Relaxed surfaces of NaLiTeS3 (P21/c)

Miller indices refer to the conventional cell with roughly a = 5.7 Å, b = 11.8 Å, c = 8.2 Å, beta = 88.0°. A slab's termination, or an adsorbate's site, needn't be the most stable one. Unless it was free, the lattice is the bulk crystal's, which may come from another functional.

A (100) slab (8 Li, 8 Na, 24 S and 8 Te atoms), relaxed in r2SCAN:
48
Lattice="8.1722 0 0 0 11.8948 0 0 0 23.844" pbc="T T F"
Na 5.03 0.912 7.619
S 2.859 2.827 7.582
S 6.945 3.12 7.582
Na 0.944 5.036 7.619
S 6.773 6.774 7.707
S 2.687 11.068 7.707
Te 1.308 1.075 7.871
Te 5.394 4.872 7.871
S 2.801 7.355 7.985
S 6.887 10.487 7.985
Li 5.146 8.543 8.26
Li 1.059 9.299 8.26
S 0.956 1.27 10.218
S 5.042 4.677 10.218
Li 6.891 2.695 10.284
Li 2.805 3.253 10.284
Te 2.574 7.037 10.321
Te 6.66 10.806 10.321
S 5.244 0.799 10.434
S 1.158 5.148 10.434
Na 7.013 6.858 10.575
Na 2.927 10.984 10.575
S 1.01 8.788 10.768
S 5.096 9.055 10.768
S 3.076 2.84 13.076
S 7.163 3.107 13.076
Na 5.245 0.911 13.269
Na 1.159 5.037 13.269
S 7.014 6.746 13.41
S 2.928 11.096 13.41
Te 1.512 1.089 13.523
Te 5.598 4.858 13.523
S 3.13 7.218 13.626
Li 5.367 8.642 13.56
Li 1.281 9.2 13.56
S 7.217 10.625 13.626
Li 7.113 2.595 15.584
Li 3.027 3.352 15.584
S 1.285 1.408 15.859
S 5.371 4.54 15.859
Te 2.778 7.022 15.973
Te 6.864 10.82 15.973
S 5.485 0.826 16.137
S 1.399 5.121 16.137
Na 7.229 6.859 16.225
Na 3.142 10.983 16.225
S 1.227 8.774 16.262
S 5.313 9.068 16.262

A (011) slab (8 Li, 8 Na, 24 S and 8 Te atoms), relaxed in r2SCAN:
48
Lattice="5.6941 0 0 0.4184 14.4255 0 0 0 28.0431" pbc="T T F"
S 3.873 4.493 7.521
Te 1.563 4.425 7.83
S 1.114 6.703 8.217
Li 4.284 6.837 8.228
S 4.093 9.291 8.986
Te 1.759 9.717 9.13
S 1.685 12.063 9.134
Na 4.527 12.188 9.248
S 4.259 0.594 9.861
S 1.372 3.509 10.028
Li 1.076 1.086 10.111
Na 4.22 3.514 10.21
Na 1.395 6.265 11.055
S 4.243 6.256 11.245
S 1.355 9.167 11.409
Li 4.438 8.744 11.505
Na 1.634 11.968 12.065
S 4.479 12.16 12.121
Te 3.975 0.095 12.153
S 1.625 0.476 12.43
S 4.534 3.136 13.127
Li 1.47 2.897 13.504
Te 4.178 5.455 13.47
S 1.838 5.468 13.901
S 4.275 8.958 14.142
Li 4.642 11.529 14.539
Te 1.935 8.971 14.573
S 1.579 11.29 14.916
S 4.488 13.949 15.613
S 1.633 2.266 15.922
Te 2.137 14.33 15.89
Na 4.478 2.458 15.978
Li 1.674 5.681 16.538
S 4.757 5.258 16.634
S 1.869 8.17 16.798
Na 4.718 8.16 16.988
Na 1.893 10.911 17.833
Li 5.036 13.34 17.932
S 4.741 10.917 18.015
S 1.854 13.831 18.182
Na 1.586 2.237 18.795
S 4.427 2.362 18.909
Te 4.353 4.708 18.913
S 2.02 5.135 19.057
Li 1.829 7.588 19.815
S 4.999 7.723 19.826
Te 4.549 10 20.213
S 2.24 9.932 20.522

A (001) slab (8 Li, 8 Na, 24 S and 8 Te atoms), relaxed in r2SCAN:
48
Lattice="5.6941 0 0 0 11.8948 0 0 0 29.0243" pbc="T T F"
S 4.084 3.016 7.348
S 3.834 6.679 7.493
S 3.647 10.508 7.526
Na 1 6.798 7.633
Te 1.35 10.748 7.782
Li 0.825 2.767 7.884
Te 3.806 4.764 8.878
S 1.167 0.755 9.184
Li 3.972 8.572 9.169
Na 4.012 0.882 9.308
S 0.885 9.017 9.341
S 1.447 4.607 9.363
S 4.346 2.837 11.474
S 3.833 7.314 11.505
Na 1.191 10.962 11.552
Li 1.278 3.264 11.664
S 4.038 11.101 11.678
Te 1.499 7.067 11.879
Te 3.989 1.116 13.067
S 1.432 5.161 13.276
Li 4.201 9.208 13.304
S 1.648 1.364 13.43
Na 4.278 5.03 13.382
S 1.133 8.793 13.463
S 4.561 3.102 15.562
Na 1.417 6.865 15.642
S 4.046 10.531 15.595
Li 1.493 2.687 15.72
S 4.262 6.734 15.748
Te 1.705 10.778 15.957
Te 4.195 4.828 17.145
S 1.656 0.794 17.346
Li 4.417 8.631 17.36
Na 4.503 0.933 17.472
S 1.861 4.581 17.519
S 1.348 9.058 17.55
S 4.809 2.877 19.684
S 4.247 7.288 19.661
Na 1.683 11.013 19.716
S 4.527 11.14 19.841
Li 1.722 3.323 19.856
Te 1.888 7.131 20.146
Li 4.869 9.128 21.14
Te 4.344 1.147 21.242
Na 4.694 5.097 21.391
S 2.047 1.387 21.499
S 1.86 5.216 21.531
S 1.61 8.879 21.676

A (012) slab (12 Li, 12 Na, 36 S and 12 Te atoms), relaxed in r2SCAN with the first 36 atoms held:
72
Lattice="5.6941 0 0 0.4184 25.1506 0 0 0 29.088" pbc="T T F"
S 4.257 6.773 11.609
Te 1.92 19.728 11.68
Li 4.623 22.23 12.345
Li 4.414 9.09 12.539
S 1.331 9.54 12.535
S 4.572 3.278 12.609
S 1.54 21.872 12.619
S 4.781 15.61 12.693
Li 1.699 16.061 12.689
Li 1.489 2.92 12.883
Te 4.193 5.423 13.548
S 1.855 18.377 13.619
Na 4.701 18.301 13.79
S 1.859 5.282 13.958
Na 1.621 12.071 13.961
S 4.466 12.237 14.049
S 4.462 24.194 14.1
Te 2.129 24.557 14.338
Te 4.402 14.493 14.75
S 1.646 1.662 15.039
S 2.069 14.857 14.988
Na 4.492 1.828 15.127
S 4.253 8.618 15.13
Na 1.83 20.75 15.298
Te 1.92 8.477 15.54
S 4.676 20.673 15.469
Li 4.623 10.979 16.205
Li 4.832 22.989 16.399
S 1.75 23.44 16.395
Li 1.699 4.81 16.549
S 1.54 10.621 16.479
S 4.991 17.178 16.469
S 4.781 4.359 16.553
Li 1.908 16.82 16.743
Te 4.611 19.322 17.408
S 1.855 7.126 17.479
S 3.889 6.125 7.559
Te 1.581 5.975 7.831
S 4.321 1.74 8.755
S 1.122 8.07 8.803
Li 4.297 8.186 8.872
Li 1.064 2.2 9.166
S 1.393 4.523 9.717
Na 4.235 4.419 9.883
S 4.485 23.481 10.124
S 4.089 10.331 10.269
Na 1.652 23.426 10.268
Te 1.755 10.703 10.505
Te 4.041 0.604 10.776
S 1.679 0.914 11.17
S 1.685 12.963 11.162
Na 4.534 13.043 11.319
S 4.222 19.851 11.307
Na 1.407 6.857 11.434
Na 4.706 7.043 17.654
Na 1.579 0.857 17.769
S 2.309 19.199 17.781
S 4.427 0.937 17.926
S 4.433 12.985 17.918
Te 2.071 13.296 18.312
Te 4.358 3.196 18.583
S 2.024 3.569 18.819
Na 4.879 15.624 18.82
S 2.046 15.569 18.964
Na 1.877 9.48 19.205
S 4.72 9.376 19.371
Li 5.048 11.699 19.922
Li 1.815 5.714 20.216
S 4.99 5.829 20.285
S 1.791 12.159 20.333
Te 4.532 7.924 21.257
S 2.223 7.774 21.53
